Relaxed point defects in TiGeO4 (I41md)

Each is one defect in a periodic cell, named by the atoms that it adds and removes. Nearby atoms may have rearranged, and its site needn't be the most stable one. Unless it was free, the lattice is the bulk crystal's, which may come from another functional.

O in place of one Ti atom (Ge16O65Ti15, charge -4), loosely relaxed in r2SCAN+rVV10:
96
Lattice="6.3336 -6.3336 5.8725 6.3336 6.3336 5.8725 -6.3336 -6.3336 5.8725" pbc="T T T"
O 1.308 0.038 1.575
Ge 0.012 -0.013 2.821
O 0.039 -1.946 3.018
Ge -0.01 -3.219 4.402
O 4.416 -3.178 4.433
O 1.25 0.008 4.352
Ti 3.178 -0.022 4.394
O -1.914 -3.175 4.458
O 1.932 -3.176 4.477
O 4.42 3.162 4.482
O 0.011 -1.939 5.817
O -3.141 -5.077 5.935
O 3.131 -5.086 5.943
O 0.019 -4.389 5.861
Ge -3.156 -3.167 5.894
Ge 3.195 -3.192 5.892
O 3.203 -1.261 5.918
Ti 6.355 -0.017 5.904
O 3.197 1.246 5.918
Ti 6.386 -3.394 7.241
O -1.905 -3.156 7.294
O 4.422 -3.197 7.29
Ti 0.048 -3.095 7.335
O 1.951 -3.138 7.32
O 1.289 -0.016 7.319
O 4.399 3.215 7.304
Ti 6.338 3.335 7.27
Ge 3.223 -6.355 7.373
Ge -3.224 -6.335 7.38
O -1.265 -6.338 7.388
O 1.23 -6.29 7.423
Ge 3.197 -0.003 7.356
O 5.1 -0.004 7.388
O 7.594 -0.029 7.39
O 5.025 -6.372 7.48
O -3.132 -7.589 8.806
O 3.099 -7.594 8.821
Ge -0.018 -6.311 8.821
O -3.092 -5.084 8.812
O 3.143 -5.085 8.802
Ti -3.095 -3.16 8.812
Ti 3.27 -3.135 8.805
O 6.33 -1.919 8.835
O 3.23 -1.247 8.754
Ge 0.112 0.028 8.767
Ge 6.333 -0.012 8.847
O 3.226 1.232 8.759
O 6.351 1.902 8.847
Ti 3.161 3.129 8.797
Ti 9.446 3.124 8.813
O 0.012 -8.241 8.854
O -0.013 -4.383 8.858
O 6.326 -4.405 8.88
O -0.033 -1.898 8.863
O 1.316 -0.015 10.098
O -1.224 -6.341 10.245
O 1.228 -6.319 10.241
Ti 3.142 -6.326 10.241
O 5.101 -6.346 10.226
Ge 0.006 -9.495 10.296
O 1.951 -9.502 10.325
Ge 0.041 -3.182 10.32
O 1.965 -3.186 10.294
O 4.432 -3.162 10.347
O 8.276 -3.172 10.306
Ge 6.372 -3.12 10.256
Ti 3.059 0.001 10.329
O 5.104 0.004 10.269
O 7.574 -0.016 10.253
Ti 9.572 -0.022 10.311
O 11.193 -0.635 10.884
Ti 6.307 -6.306 11.647
O 0.05 -10.711 11.66
O 0.015 -8.257 11.702
O 0.006 -4.442 11.711
O 6.347 -4.379 11.681
O 0.168 -2.017 11.708
O 6.355 -1.928 11.709
Ti 6.356 0.015 11.725
O 3.178 -7.577 11.79
O 3.175 -5.09 11.788
Ge 3.167 -3.162 11.766
Ge 9.488 -3.157 11.775
O 3.192 -1.26 11.807
O 9.242 -1.29 11.881
O 1.973 -9.497 13.201
Ge 3.183 -6.333 13.227
O 5.128 -6.307 13.212
O 1.964 -3.176 13.182
O 4.413 -3.186 13.182
O 8.265 -3.242 13.195
Ti 6.317 -3.144 13.197
O 3.234 -7.563 14.628
O 3.089 -5.087 14.604
O 6.419 -4.362 14.673
O 5.108 -5.881 15.855

O in place of one Ti atom (Ge16O65Ti15, charge -1, atomic moments summing to 0.9 μB), loosely relaxed in r2SCAN+rVV10:
96
Lattice="6.3336 -6.3336 5.8725 6.3336 6.3336 5.8725 -6.3336 -6.3336 5.8725" pbc="T T T"
O 1.349 -0.101 1.625
O -0.018 -1.882 3.001
Ge 0.162 0.054 2.981
O -1.942 -3.168 4.444
Ge 0.003 -3.182 4.388
O 1.937 -3.163 4.449
O 1.289 -0.008 4.438
Ti 3.218 -0.015 4.401
O 4.4 3.163 4.434
O 4.439 -3.24 4.453
O -0.013 -4.401 5.816
O -0.017 -1.953 5.816
O -3.172 -5.096 5.933
O 3.168 -5.091 5.921
Ge 3.183 -3.18 5.886
O 3.206 -1.266 5.918
Ti 0.002 -0.051 5.894
O 3.203 1.236 5.921
Ge 3.179 3.162 5.888
O 6.237 -4.549 6.031
O 5.977 -5.872 6.2
Ge 3.006 -6.325 7.319
O -1.95 -3.176 7.297
Ti -0.024 -3.229 7.32
O 1.932 -3.18 7.286
O 4.409 -3.173 7.318
O 4.412 3.159 7.29
Ti 6.363 3.405 7.261
Ge -3.163 -6.354 7.369
O -1.252 -6.317 7.384
O 1.185 -6.334 7.358
O 5.193 -6.123 7.368
Ti 6.315 -3.005 7.434
O 1.25 -0.01 7.367
Ge 3.191 -0.013 7.353
O 5.118 -0.043 7.368
O 7.576 -0.044 7.365
O 3.237 -7.55 8.71
O 3.157 -5.113 8.732
O 3.196 1.231 8.742
O -0.007 -8.252 8.812
O -3.087 -7.599 8.81
Ge -0.001 -6.348 8.806
O -3.137 -5.105 8.802
Ti 9.472 -3.169 8.8
Ti 3.127 -3.147 8.8
O 0.008 -1.952 8.816
O 3.178 -1.251 8.752
Ge 6.342 0.107 8.82
O 6.345 1.963 8.821
Ti 3.219 3.123 8.777
Ti 9.476 3.123 8.786
O 0.005 -4.423 8.852
O 6.411 -4.381 8.876
O 6.339 -1.896 8.909
Ge 0 -0.047 8.852
O 1.258 0.004 10.145
Ge -0.005 -9.473 10.207
O -1.195 -6.36 10.245
O 1.258 -6.378 10.209
Ti 3.222 -6.337 10.234
O 5.149 -6.293 10.189
O 5.076 0.02 10.201
O 7.552 0.006 10.24
O 1.89 -9.558 10.311
Ge -0.012 -3.152 10.275
O 1.935 -3.177 10.315
O 4.424 -3.202 10.306
Ge 6.337 -3.185 10.32
O 8.259 -3.157 10.346
Ti 3.001 -0.005 10.303
Ti 9.574 -0.023 10.26
Ti 6.23 -0.028 11.649
O 0.004 -8.386 11.685
Ti 0.043 -6.258 11.725
O 0.019 -4.416 11.689
O 6.346 -4.421 11.714
Ge 3.194 -3.167 11.748
O -0.016 -1.963 11.661
O 6.314 -1.948 11.719
Ge 3.139 -9.525 11.751
O 3.17 -7.596 11.753
O 3.163 -5.103 11.76
O 3.219 -1.262 11.788
O 9.511 -1.241 11.806
O 1.908 -9.53 13.157
Ge 3.166 -6.351 13.202
O 5.082 -6.343 13.231
O 1.955 -3.151 13.156
O 4.412 -3.206 13.172
Ti 6.341 -3.222 13.191
O 8.273 -3.166 13.175
O 3.109 -7.598 14.597
O 3.104 -5.106 14.594
O 6.332 -4.418 14.724
O 4.987 -6.357 15.922

O in place of one Ti atom (Ge16O65Ti15, charge -3, atomic moments summing to 0.9 μB), loosely relaxed in r2SCAN+rVV10:
96
Lattice="6.3336 -6.3336 5.8725 6.3336 6.3336 5.8725 -6.3336 -6.3336 5.8725" pbc="T T T"
O 1.283 0.042 1.561
Ge 0 -0.017 2.808
O 0.025 -1.939 2.999
O 1.251 0.007 4.35
Ge 0.003 -3.212 4.395
O 4.422 -3.184 4.433
Ti 3.193 -0.034 4.389
O -1.908 -3.172 4.456
O 1.933 -3.167 4.464
O 4.424 3.214 4.483
O 0.007 -1.935 5.815
Ti -0.092 -6.308 5.867
O -3.137 -5.082 5.934
O 3.128 -5.088 5.926
O 0.011 -4.387 5.857
Ge -3.15 -3.17 5.896
Ge 3.187 -3.181 5.883
O 3.208 -1.259 5.913
Ti 6.362 -0.023 5.905
O 3.212 1.241 5.907
Ti 6.382 -3.386 7.24
O -1.907 -3.152 7.305
O 4.415 -3.193 7.283
Ti 0.047 -3.089 7.334
O 1.95 -3.147 7.311
O 1.307 -0.008 7.299
O 4.396 3.207 7.3
Ti 6.349 3.301 7.275
Ge 3.155 -6.355 7.385
O 4.988 -6.374 7.428
Ge -3.258 -6.336 7.374
O -1.267 -6.34 7.403
O 1.227 -6.292 7.413
Ge 3.214 -0.001 7.351
O 5.109 -0.012 7.388
O 7.609 -0.035 7.395
Ge 0.144 0.041 8.738
O 0.02 -8.241 8.848
O -3.144 -7.585 8.793
O 3.101 -7.593 8.819
Ge 0.003 -6.31 8.829
O -3.097 -5.086 8.808
O 3.15 -5.091 8.8
Ti -3.107 -3.176 8.811
Ti 3.266 -3.142 8.801
O 6.34 -1.917 8.84
O 3.21 -1.243 8.754
Ge 6.346 -0.015 8.841
O 3.218 1.227 8.76
O 9.427 1.234 8.76
Ti 3.186 3.133 8.8
Ti 9.478 3.123 8.804
O -0.014 -4.385 8.852
O 6.313 -4.414 8.866
O -0.019 -1.885 8.867
O 6.35 1.893 8.854
O 1.283 -0.002 10.121
O -1.215 -6.351 10.241
O 1.243 -6.32 10.245
O 5.111 -6.35 10.198
Ge 0.022 -9.491 10.284
O 1.956 -9.505 10.328
Ti 3.155 -6.33 10.26
Ge 0.051 -3.195 10.309
O 1.967 -3.195 10.297
O 4.432 -3.158 10.34
O 8.27 -3.187 10.308
Ge 6.366 -3.125 10.251
Ti 3.033 -0.002 10.314
O 5.1 -0.003 10.255
O 7.57 -0.004 10.265
Ti 9.469 -0.037 10.346
O 11.346 -0.468 11.017
Ti 6.33 -6.3 11.634
O 0.033 -10.708 11.656
O 0.022 -8.264 11.699
O 0 -4.452 11.702
O 6.337 -4.379 11.678
O 0.165 -2.044 11.714
O 6.356 -1.921 11.704
O 3.196 -7.577 11.804
O 3.195 -5.095 11.796
Ge 3.173 -3.165 11.764
Ge 9.487 -3.176 11.772
O 3.184 -1.258 11.805
O 9.259 -1.295 11.863
O 1.975 -9.493 13.2
Ge 3.196 -6.334 13.244
O 5.136 -6.305 13.243
O 1.969 -3.192 13.182
O 4.417 -3.18 13.182
O 8.267 -3.243 13.191
Ti 6.337 -3.13 13.19
O 3.241 -7.553 14.679
O 6.405 -4.371 14.673
O 5.066 -5.933 15.876

O in place of one Ge atom (Ge15O65Ti16, charge -2), loosely relaxed in r2SCAN+rVV10:
96
Lattice="6.3336 -6.3336 5.8725 6.3336 6.3336 5.8725 -6.3336 -6.3336 5.8725" pbc="T T T"
Ti 0.015 0.002 0.159
O 1.352 0.035 1.357
Ti 3.149 -3.151 2.939
O 0.042 -1.954 3.081
O 4.406 -3.151 4.439
O -1.913 -3.138 4.443
Ti 3.133 0.034 4.365
O 4.421 3.19 4.441
Ge -0.005 -3.225 4.483
O 1.916 -3.131 4.453
O 1.341 0.055 4.59
Ti 0.096 0.029 5.835
O -3.081 -5.058 5.872
O 3.036 -5.034 5.858
O -0.007 -4.412 5.881
Ge -3.143 -3.158 5.89
Ge 3.164 -3.133 5.889
O 0.038 -1.956 5.87
O 3.246 -1.235 5.936
Ti 6.247 -0.085 5.89
O 3.272 1.27 5.942
Ge 3.187 3.176 5.886
O 4.907 -6.216 7.055
Ge -3.175 -6.317 7.331
Ge 3.116 -6.302 7.311
O 4.404 -3.199 7.29
O -1.922 -3.135 7.318
O 1.944 -3.145 7.327
Ti 6.332 3.121 7.273
O 4.413 3.238 7.323
O -1.254 -6.34 7.378
O 1.226 -6.311 7.382
Ti 6.348 -3.373 7.404
Ti 0.007 -3.104 7.363
O 1.257 0.015 7.402
Ge 3.174 0.015 7.353
O 5.107 0.036 7.414
O 7.599 0.051 7.351
O 3.112 -7.554 8.728
O 0.009 -8.247 8.844
O -3.168 -7.555 8.765
Ge -0.015 -6.319 8.805
O -3.134 -5.082 8.761
O 3.191 -5.106 8.792
Ti 3.215 -3.167 8.795
Ti 9.467 -3.141 8.803
O 6.365 -1.884 8.834
O 3.194 -1.226 8.759
Ge 6.387 -0.009 8.817
O 3.181 1.255 8.765
O 0.006 -4.41 8.858
O 6.319 -4.324 8.91
O 0.014 -1.918 8.87
O 6.359 1.947 8.863
O 5.698 -6.956 9.021
Ti 3.068 -6.372 10.247
O -1.216 -6.334 10.229
O 1.217 -6.339 10.238
O 1.245 0.005 10.214
O 5.113 0.018 10.214
O 7.57 0.021 10.242
Ge -0.002 -9.468 10.302
O 1.938 -9.457 10.321
O 5.086 -6.685 10.27
Ge 0.008 -3.169 10.291
O 1.929 -3.173 10.316
O 8.269 -3.195 10.337
O 4.413 -3.127 10.322
Ge 6.343 -3.115 10.277
Ti 3.113 -0.008 10.276
Ti 9.554 0.02 10.29
O 0.036 -10.708 11.66
O -0.002 -8.263 11.724
O 3.239 -5.093 11.746
O -0.013 -4.406 11.707
O 6.26 -4.388 11.696
Ge 3.178 -3.165 11.748
O 0.012 -1.951 11.705
O 6.351 -1.929 11.718
O 9.403 -1.258 11.747
Ti 6.292 0 11.696
O 3.156 -7.571 11.801
O 3.233 -1.252 11.756
O 1.953 -9.518 13.162
Ge 3.191 -6.318 13.225
O 1.937 -3.157 13.16
O 4.397 -3.158 13.184
Ti 6.319 -3.194 13.206
O 8.266 -3.206 13.164
O 5.1 -6.334 13.274
O 3.134 -7.557 14.638
O 3.157 -5.076 14.631
Ge 6.321 -6.313 14.717
O 6.344 -4.384 14.733
Ti 9.472 -3.165 14.673
O 5.09 -6.325 16.087

O in place of one Ge atom (Ge15O65Ti16, charge -4), loosely relaxed in r2SCAN+rVV10:
96
Lattice="6.3336 -6.3336 5.8725 6.3336 6.3336 5.8725 -6.3336 -6.3336 5.8725" pbc="T T T"
Ti 0.002 -0.008 0.191
O 1.375 0.004 1.337
O 0.095 -2.097 2.995
Ge 0.016 -3.254 4.397
O -1.909 -3.171 4.423
O 4.422 -3.165 4.426
Ti 3.12 0.016 4.362
O 4.43 3.159 4.43
O 1.951 -3.174 4.459
O 1.326 0.023 4.53
Ti -0.027 -0.036 5.688
O 0.01 -4.418 5.839
O 0.024 -1.985 5.828
O -3.083 -5.071 5.864
O 3.105 -5.068 5.868
Ge -3.127 -3.164 5.868
Ge 3.194 -3.155 5.877
O 3.224 -1.257 5.91
O 3.231 1.257 5.916
Ge 3.192 3.156 5.877
O 4.958 -6.344 7.202
Ge -3.145 -6.335 7.314
Ge 3.141 -6.339 7.314
O -1.906 -3.158 7.294
O 1.955 -3.153 7.298
O 4.415 -3.205 7.289
Ti 0.041 -3.124 7.331
O 1.224 -0.02 7.349
Ge 3.146 -0.006 7.328
O 4.404 3.204 7.299
O -1.239 -6.337 7.374
O 1.233 -6.321 7.354
Ti 6.371 -3.328 7.379
O 5.078 -0.005 7.362
O 7.589 -0.042 7.371
Ti 6.34 3.298 7.369
O 3.043 -7.589 8.715
O -3.143 -5.092 8.743
O 3.137 -5.104 8.734
O 3.181 -1.246 8.744
O 3.162 1.232 8.747
O 0.017 -8.256 8.837
O -3.139 -7.568 8.752
Ge 0.015 -6.346 8.812
O 0.018 -4.423 8.837
Ti -3.154 -3.16 8.783
Ti 3.23 -3.183 8.795
O 6.338 -1.884 8.844
Ge 0.003 -0.007 8.809
Ge 6.335 -0.019 8.793
O 6.354 1.844 8.834
Ti 9.463 3.183 8.792
O 6.406 -4.284 8.876
O 0.002 -1.945 8.852
O 5.106 -6.868 9.927
O -1.216 -6.335 10.223
O 1.251 -6.348 10.223
O 1.242 -0.013 10.206
O 5.096 -0.007 10.222
O 7.575 -0.019 10.233
Ge 0.006 -9.455 10.308
O 1.944 -9.489 10.323
Ti 3.204 -6.352 10.253
Ge 0.023 -3.213 10.3
O 1.94 -3.163 10.293
O 8.3 -3.151 10.312
O 4.423 -3.148 10.328
Ge 6.378 -3.115 10.285
Ti 3.109 0 10.252
Ti 9.562 0.002 10.272
O 4.942 -5.542 10.485
O 0.016 -10.727 11.671
O 0.011 -8.261 11.714
Ti -0.005 -6.338 11.732
O 0.019 -4.416 11.71
O 6.466 -4.344 11.73
Ge 3.164 -3.178 11.75
O 0.012 -1.95 11.666
O 6.341 -1.928 11.719
O 3.247 -1.267 11.743
O 9.437 -1.269 11.74
Ti 6.328 -0.02 11.682
O 3.211 -7.568 11.786
O 3.001 -5.066 11.825
O 1.977 -9.504 13.142
Ge 3.168 -6.31 13.222
O 5.09 -6.301 13.242
Ti 6.339 -3.255 13.207
O 4.412 -3.211 13.17
O 8.287 -3.185 13.164
O 1.958 -3.112 13.16
O 3.177 -7.568 14.623
O 3.14 -5.087 14.643
O 6.362 -4.396 14.744
Ti 9.483 -3.145 14.655
O 5.098 -6.333 16.076

O in place of one Ge atom (Ge15O65Ti16, charge -1, atomic moments summing to 0.9 μB), loosely relaxed in r2SCAN+rVV10:
96
Lattice="6.3336 -6.3336 5.8725 6.3336 6.3336 5.8725 -6.3336 -6.3336 5.8725" pbc="T T T"
Ti 0.032 -0.026 0.157
O 1.351 0.025 1.342
Ti 3.136 -3.152 2.936
O -0.027 -1.902 3.043
O -0.433 -0.529 3.149
O 4.396 -3.151 4.437
O -1.915 -3.142 4.439
Ti 3.137 0.036 4.368
O 4.419 3.196 4.432
Ge -0.018 -3.215 4.499
O 1.899 -3.116 4.459
O 1.349 0.055 4.625
O -3.078 -5.065 5.878
O 3.089 -5.047 5.882
O -0.011 -4.407 5.888
Ge -3.136 -3.162 5.887
Ge 3.168 -3.13 5.892
O 0 -1.936 5.859
O 3.268 -1.229 5.94
Ti 6.226 -0.117 5.888
Ti 0.104 0.037 5.878
O 3.281 1.27 5.942
Ge 3.191 3.176 5.885
O 4.918 -6.293 7.168
Ti 6.322 3.019 7.227
Ge -3.159 -6.317 7.333
Ge 3.087 -6.312 7.319
O 4.406 -3.193 7.3
O -1.925 -3.136 7.321
O 1.94 -3.135 7.314
O 7.596 0.065 7.346
O 4.416 3.217 7.322
O -1.252 -6.345 7.381
O 1.215 -6.317 7.38
Ti 6.349 -3.371 7.41
Ti 0.003 -3.112 7.364
O 1.258 0.02 7.408
Ge 3.18 0.018 7.353
O 5.119 0.058 7.425
O 3.121 -7.562 8.737
O -3.191 -7.552 8.763
Ge -0.017 -6.319 8.802
O -3.147 -5.085 8.758
O 3.17 -5.105 8.787
O 0.007 -4.406 8.849
Ti 3.213 -3.163 8.795
Ti 9.456 -3.143 8.801
O 6.375 -1.887 8.838
O 3.192 -1.22 8.757
Ge 6.398 -0.019 8.82
O 3.172 1.25 8.768
O 0.01 -8.253 8.852
O 6.33 -4.33 8.91
O 0.015 -1.905 8.862
O 6.36 1.991 8.873
O 5.138 -6.624 10.156
Ti 3.041 -6.369 10.236
O -1.215 -6.343 10.221
O 1.214 -6.343 10.239
O 1.239 0.001 10.231
O 5.117 0.025 10.205
O 7.571 0.043 10.248
Ge -0.012 -9.493 10.305
O 1.932 -9.474 10.328
O 1.924 -3.165 10.312
O 8.268 -3.193 10.341
Ge 0.004 -3.15 10.271
O 4.411 -3.125 10.317
Ge 6.342 -3.121 10.282
Ti 3.116 -0.012 10.275
Ti 9.553 0.01 10.279
O 0 -10.734 11.677
O -0.003 -8.277 11.72
O 3.246 -5.092 11.738
O -0.014 -4.428 11.657
O 6.248 -4.388 11.701
Ge 3.172 -3.163 11.745
O 0.007 -1.966 11.714
O 6.348 -1.925 11.716
Ti 6.279 0.004 11.692
O 3.194 -7.563 11.78
O 3.232 -1.251 11.76
O 9.414 -1.253 11.756
O 1.952 -9.511 13.15
Ge 3.192 -6.312 13.217
O 1.925 -3.168 13.156
O 4.387 -3.151 13.187
Ti 6.306 -3.169 13.207
O 8.263 -3.203 13.162
O 5.097 -6.327 13.286
O 3.126 -7.552 14.631
O 3.159 -5.076 14.634
Ge 6.314 -6.307 14.73
O 6.34 -4.39 14.735
Ti 9.45 -3.177 14.671
O 5.089 -6.338 16.111

O in place of one Ge atom (Ge15O65Ti16, charge -3, atomic moments summing to 0.9 μB), loosely relaxed in r2SCAN+rVV10:
96
Lattice="6.3336 -6.3336 5.8725 6.3336 6.3336 5.8725 -6.3336 -6.3336 5.8725" pbc="T T T"
O 1.371 0.003 1.329
O 0.094 -2.071 3.006
O -1.9 -3.162 4.425
Ge 0.026 -3.247 4.406
O 4.426 -3.161 4.425
Ti 3.133 0.004 4.355
O 4.431 3.163 4.426
O 1.959 -3.178 4.456
O 1.32 0.013 4.509
Ti 0.06 -0.008 5.74
O 0.006 -4.415 5.843
O -3.079 -5.068 5.865
O 3.118 -5.066 5.868
Ge -3.125 -3.166 5.864
Ge 3.204 -3.159 5.876
O 0.082 -1.986 5.851
O 3.229 -1.252 5.912
Ti 6.238 -0.001 5.895
O 3.235 1.251 5.915
Ge 3.205 3.159 5.876
Ti 6.321 -6.334 6.075
O 4.959 -6.34 7.245
Ge -3.158 -6.333 7.312
O 1.225 -6.33 7.35
Ge 3.14 -6.334 7.299
O 1.963 -3.158 7.296
O 4.417 -3.198 7.299
O -1.909 -3.147 7.295
Ti 0.026 -3.12 7.336
Ge 3.143 -0.003 7.335
O 7.6 -0.005 7.348
O 4.411 3.202 7.306
O -1.252 -6.336 7.366
Ti 6.363 -3.303 7.374
O 1.236 -0.003 7.358
O 5.077 -0.001 7.393
Ti 6.344 3.299 7.372
O -3.152 -7.57 8.748
O 3.067 -7.57 8.73
O -3.146 -5.096 8.746
O 3.09 -5.101 8.732
O 3.171 -1.239 8.749
O 3.167 1.235 8.749
O 0.024 -8.245 8.838
Ge -0.015 -6.336 8.788
O 0.021 -4.424 8.839
Ti 3.193 -3.173 8.788
O 6.365 -1.865 8.836
Ge 6.375 -0.003 8.805
O 6.367 1.859 8.834
Ti 9.457 3.169 8.789
O 6.409 -4.272 8.878
O 0.018 -1.939 8.859
O 5.071 -7.003 10.189
O -1.222 -6.335 10.214
O 1.21 -6.332 10.225
Ti 3.025 -6.345 10.215
O 1.239 -0.002 10.209
O 5.101 -0.002 10.209
O 7.586 -0.002 10.244
Ge -0.001 -9.458 10.303
O 1.942 -9.492 10.315
O 5.026 -5.661 10.274
Ge 0.015 -3.208 10.302
O 1.943 -3.173 10.306
O 4.437 -3.172 10.307
O 8.298 -3.159 10.321
Ge 6.378 -3.095 10.279
Ti 3.104 -0.004 10.263
Ti 9.562 0 10.266
O 0.011 -10.719 11.678
O 0.01 -8.247 11.704
O 0.011 -4.42 11.705
O 6.426 -4.347 11.726
Ge 3.197 -3.172 11.736
O 0.014 -1.95 11.678
O 6.343 -1.921 11.714
O 3.252 -1.268 11.74
O 9.448 -1.269 11.74
Ti 6.305 -0.004 11.675
O 3.165 -7.571 11.766
O 3.138 -5.091 11.774
O 1.977 -9.51 13.139
O 1.971 -3.155 13.14
Ge 3.181 -6.329 13.211
O 5.097 -6.327 13.236
O 4.418 -3.189 13.168
Ti 6.336 -3.224 13.206
O 8.293 -3.18 13.162
O 3.166 -7.57 14.622
O 3.16 -5.094 14.626
Ti 3.155 -9.497 14.657
Ge 6.326 -6.336 14.693
O 6.358 -4.395 14.734
Ti 9.477 -3.17 14.657
O 5.103 -6.334 16.09

Ti in place of one O atom (Ge16O63Ti17, charge +2), loosely relaxed in r2SCAN+rVV10:
96
Lattice="6.3336 -6.3336 5.8725 6.3336 6.3336 5.8725 -6.3336 -6.3336 5.8725" pbc="T T T"
O 1.368 -0.143 1.337
O 3.083 1.182 2.899
O 0.036 -1.872 3.011
Ge 0.513 -0.068 2.957
O -1.923 -3.163 4.438
Ge 0.006 -3.17 4.433
O 4.428 -3.207 4.45
Ti 3.269 -0.048 4.441
O 4.41 3.136 4.436
O 1.936 -3.127 4.469
O 1.352 -0.133 4.571
O 0.003 -4.413 5.836
O -0.084 -1.941 5.839
O 6.225 4.461 5.842
Ti 6.241 -6.21 5.874
O -3.128 -5.107 5.915
O 3.125 -5.094 5.894
Ge -3.158 -3.228 5.885
Ge 3.23 -3.215 5.891
Ti 6.307 0.17 5.89
O 3.217 1.233 5.926
Ge 3.201 3.15 5.913
O 3.334 -1.299 5.97
O 1.955 -3.144 7.23
Ti 6.39 -2.766 7.244
Ge -3.087 -6.384 7.333
O 1.204 -6.389 7.341
Ge 3.051 -6.379 7.302
O -1.944 -3.224 7.317
Ti -0.036 -3.218 7.307
O 4.415 3.16 7.335
Ti 6.332 3.322 7.333
O -1.222 -6.328 7.388
O 4.972 -6.152 7.357
O 1.261 -0.049 7.384
Ge 3.171 -0.001 7.353
O 5.101 0.032 7.392
O 7.577 -0.002 7.362
O 4.518 -3.342 7.497
O -0.001 -8.264 8.845
O -3.134 -7.579 8.778
O 3.164 -7.563 8.755
Ge 0.028 -6.357 8.804
O 3.042 -5.112 8.762
O 0.065 -4.398 8.846
Ti -3.16 -3.203 8.804
O 0.043 -1.923 8.839
O 6.389 -1.791 8.837
O 3.181 -1.24 8.772
Ge 0.024 0.004 8.828
Ge 6.357 0.116 8.819
O 3.141 1.218 8.769
O 9.467 1.23 8.781
O 6.371 1.985 8.842
Ti 3.142 3.116 8.796
Ti 9.457 3.151 8.817
Ti 4.966 -4.838 8.901
Ti 2.825 -3.056 8.866
Ge 0.002 -9.524 10.244
O -1.191 -6.261 10.21
O 1.223 -6.324 10.243
O 4.255 -3.33 10.225
Ge 6.478 -3.185 10.207
O 5.092 0.066 10.197
O 1.931 -9.477 10.337
Ti 3.068 -6.542 10.333
O 5.002 -6.142 10.317
O 8.331 -3.172 10.336
Ge -0.07 -3.111 10.29
O 1.233 0.006 10.261
Ti 3.127 -0.008 10.304
O 7.566 0.025 10.257
Ti 9.483 -0.026 10.255
O 1.824 -3.11 10.421
O -0.041 -8.175 11.598
O 6.275 -1.976 11.606
O 0.027 -10.657 11.741
O -0.014 -4.33 11.719
O 3.297 -1.294 11.742
Ti 6.252 -0.046 11.675
O 3.171 -7.635 11.849
Ti 6.297 -6.342 11.796
O 3.088 -5.131 11.802
O 6.397 -4.434 11.772
Ge 3.175 -3.241 11.775
O 9.523 -1.268 11.766
O 1.904 -9.532 13.195
Ge 3.167 -6.319 13.248
O 4.398 -3.214 13.179
Ti 6.314 -3.182 13.157
O 1.932 -3.127 13.174
O 8.28 -3.137 13.166
O 5.08 -6.342 13.295
O 3.155 -7.587 14.641
O 6.378 -4.419 14.702
O 5.104 -6.297 16.095

Ti in place of one O atom (Ge16O63Ti17, charge +4), loosely relaxed in r2SCAN+rVV10:
96
Lattice="6.3336 -6.3336 5.8725 6.3336 6.3336 5.8725 -6.3336 -6.3336 5.8725" pbc="T T T"
O 1.338 -0.123 1.369
O 0.024 -1.788 3.029
O -1.921 -3.213 4.433
O 1.927 -3.172 4.416
O 4.425 -3.244 4.426
Ge 0.018 -3.134 4.399
Ti 3.216 0.047 4.39
O 1.258 0.304 4.448
O 4.422 3.091 4.427
O 0.023 -4.414 5.797
Ge 3.178 -3.2 5.835
O 0.002 -1.97 5.813
Ti 0.264 -6.228 5.884
O -3.138 -5.101 5.946
O 3.079 -5.14 5.894
O 3.208 -1.288 5.885
Ti 0.031 -0.109 5.901
O 6.35 1.955 5.891
Ge 3.23 3.116 5.892
O 3.27 1.199 5.962
O 1.898 -3.149 7.229
Ti 6.261 -2.988 7.182
Ge -3.059 -6.409 7.325
O -1.172 -6.371 7.323
Ge 3.206 -6.415 7.304
O 5.085 -6.4 7.291
O -1.95 -3.188 7.26
O 4.368 -3.247 7.298
Ge 3.244 -0.102 7.337
O 4.438 3.207 7.303
Ti 6.363 3.463 7.313
O 1.289 -6.444 7.412
Ti -0.074 -3.136 7.37
O 1.318 -0.155 7.421
O 5.171 -0.126 7.414
O 7.595 -0.104 7.378
Ge 6.368 -6.208 8.738
O 3.166 -5.171 8.715
O -3.132 -5.145 8.709
Ti 2.933 -3.329 8.713
Ge 6.424 0.31 8.723
O 3.204 1.193 8.677
O -3.132 -7.582 8.776
O 3.227 -7.589 8.777
Ge -0.013 -6.363 8.811
O 0.043 -4.445 8.807
Ti -3.15 -3.205 8.765
O 6.344 2.082 8.785
Ti 3.203 3.192 8.764
O -0.014 -8.274 8.857
O -0.007 -1.96 8.85
O 3.402 -1.347 8.946
O 6.182 -2.384 9.008
O 7.555 -0.028 10.127
Ge 0.015 -9.57 10.226
O -1.21 -6.288 10.23
O 1.253 -6.337 10.206
Ti 6.601 -3.999 10.213
Ge 4.896 -1.74 10.221
O 1.231 -0.013 10.188
O 5.162 0.047 10.157
Ti 9.57 -0.002 10.23
Ti 3.012 0.277 10.248
O 1.937 -9.617 10.292
Ti 3.207 -6.369 10.277
O 5.12 -6.202 10.314
O 4.36 -3.453 10.34
O 8.314 -3.336 10.325
Ge -0.035 -3.227 10.276
O 1.889 -3.241 10.319
O -0.003 -8.255 11.594
O -0.016 -1.92 11.599
O 6.19 -1.938 11.557
O 3.407 -1.311 11.574
Ti -0.001 -12.628 11.735
O 0.002 -10.729 11.712
Ge 3.128 -9.497 11.743
Ti 0.063 -6.233 11.683
O 9.48 -1.292 11.722
O 3.153 -7.625 11.769
O 3.086 -5.171 11.819
Ge 3.077 -3.317 11.78
O 6.351 -4.501 11.948
O 4.377 -3.188 13.134
O 8.277 -3.123 13.142
O 1.875 -9.53 13.202
Ge 3.184 -6.401 13.234
O 5.093 -6.424 13.247
O 1.918 -3.091 13.167
Ti 6.334 -3.041 13.151
Ge 6.333 -6.313 14.641
O 3.144 -5.131 14.605
O 3.189 -7.627 14.652
O 6.346 -4.414 14.651
Ti 3.228 -3.178 14.67
O 5.122 -6.305 16.068
